Relaxed surfaces of AlFe2Pt3 (C2/m)

Miller indices refer to the conventional cell with roughly a = 8.2 Å, b = 3.9 Å, c = 5.3 Å, beta = 104.5°. A slab's termination, or an adsorbate's site, needn't be the most stable one. Unless it was free, the lattice is the bulk crystal's, which may come from another functional.

A (310) slab (4 Al, 8 Fe and 12 Pt atoms, net moment 27.7 μB), relaxed in RPBE:
24
Lattice="5.4343 0 0 1.0456 7.1726 0 0 0 21.09" pbc="T T F"
Fe 4.601 2.962 7.062
Fe 3.267 5.163 7.093
Al 0.763 0.416 7.203
Pt 3.439 0.464 7.188
Pt 1.875 2.792 7.331
Pt 5.973 5.254 7.309
Pt 5.26 1.566 9.343
Pt 3.79 3.946 9.341
Fe 4.892 6.431 9.417
Fe 2.586 1.439 9.507
Al 1.044 3.885 9.47
Pt 2.223 6.253 9.488
Al 5.436 0.049 11.62
Fe 3.893 2.495 11.583
Pt 5.302 4.854 11.602
Pt 1.22 2.368 11.747
Fe 2.634 4.676 11.673
Pt 3.735 7.161 11.749
Pt 4.605 1.142 13.759
Pt 1.553 5.853 13.781
Pt 3.041 3.47 13.902
Al 5.717 3.518 13.887
Fe 1.879 0.972 14.028
Fe 4.259 5.943 13.997

A (310) slab with O added as an adsorbate (8 Al, 16 Fe, 1 O and 24 Pt atoms, net moment 55.3 μB), relaxed in RPBE with the first 24 atoms held:
49
Lattice="-4.3887 7.1726 0 -6.4799 -7.1726 0 0 0 21.09" pbc="T T F"
Fe -7.313 -4.211 5.812
Fe -8.647 -2.009 5.843
Fe -3.213 -2.009 5.843
Fe -6.267 2.962 5.812
Pt -7.43 0.464 5.938
Pt -1.995 0.464 5.938
Al -10.106 0.416 5.953
Al -4.671 0.416 5.953
Pt -4.605 -4.381 6.081
Pt -5.941 -1.919 6.059
Pt -3.559 2.792 6.081
Pt -4.896 5.254 6.059
Pt -6.655 -5.606 8.093
Pt -8.124 -3.227 8.091
Pt -5.609 1.566 8.093
Pt -7.079 3.946 8.091
Al -5.436 -3.287 8.22
Pt -9.691 -0.92 8.238
Pt -4.257 -0.92 8.238
Fe -7.022 -0.742 8.167
Fe -1.588 -0.742 8.167
Al -4.391 3.885 8.22
Fe -8.282 1.439 8.257
Fe -2.848 1.439 8.257
Fe -7.007 2.48 10.297
Fe -1.574 2.485 10.314
Fe -9.303 -2.506 10.418
Fe -3.866 -2.498 10.423
Pt -6.613 -2.316 10.371
Al -5.432 0.028 10.369
Al -0.018 0.027 10.366
Pt -5.599 4.841 10.355
Pt -5.294 -4.824 10.489
Pt -8.199 -0.024 10.482
Pt -2.766 -0.022 10.523
Pt -4.249 2.343 10.506
Pt -6.368 1.091 12.471
Pt -0.903 1.108 12.49
Pt -3.977 5.799 12.532
Pt -3.539 -3.805 12.611
Al -6.326 -3.73 12.624
Pt -5.119 -1.456 12.573
Pt -2.503 3.422 12.639
Al -5.245 3.458 12.628
Fe -7.791 -1.297 12.724
Fe -2.251 -1.348 12.786
Fe -9.086 0.898 12.764
Fe -3.686 1.022 12.831
O -3.612 -0.573 13.851

A (310) slab (8 Al, 16 Fe and 24 Pt atoms, net moment 54.6 μB), relaxed in RPBE with the first 24 atoms held:
48
Lattice="-4.3887 7.1726 0 -6.4799 -7.1726 0 0 0 21.09" pbc="T T F"
Fe -7.313 -4.211 5.812
Fe -8.647 -2.009 5.843
Fe -3.213 -2.009 5.843
Fe -6.267 2.962 5.812
Pt -7.43 0.464 5.938
Pt -1.995 0.464 5.938
Al -10.106 0.416 5.953
Al -4.671 0.416 5.953
Pt -4.605 -4.381 6.081
Pt -5.941 -1.919 6.059
Pt -3.559 2.792 6.081
Pt -4.896 5.254 6.059
Pt -6.655 -5.606 8.093
Pt -8.124 -3.227 8.091
Pt -5.609 1.566 8.093
Pt -7.079 3.946 8.091
Al -5.436 -3.287 8.22
Pt -9.691 -0.92 8.238
Pt -4.257 -0.92 8.238
Fe -7.022 -0.742 8.167
Fe -1.588 -0.742 8.167
Al -4.391 3.885 8.22
Fe -8.282 1.439 8.257
Fe -2.848 1.439 8.257
Fe -6.988 2.494 10.332
Fe -1.554 2.494 10.332
Al -6.488 -7.133 10.367
Fe -9.291 -2.503 10.421
Fe -3.857 -2.503 10.421
Pt -6.621 -2.325 10.351
Al -5.442 0.04 10.367
Pt -5.576 4.847 10.351
Pt -5.274 -4.815 10.5
Pt -8.185 -0.016 10.496
Pt -2.751 -0.016 10.497
Pt -4.229 2.357 10.501
Pt -4.944 -1.327 12.528
Pt -6.282 1.134 12.504
Pt -0.847 1.134 12.504
Pt -3.898 5.845 12.528
Al -6.216 -3.661 12.636
Pt -3.458 -3.709 12.65
Al -5.171 3.512 12.636
Pt -2.411 3.464 12.65
Fe -7.673 -1.239 12.742
Fe -2.239 -1.24 12.742
Fe -9.006 0.96 12.775
Fe -3.572 0.96 12.775
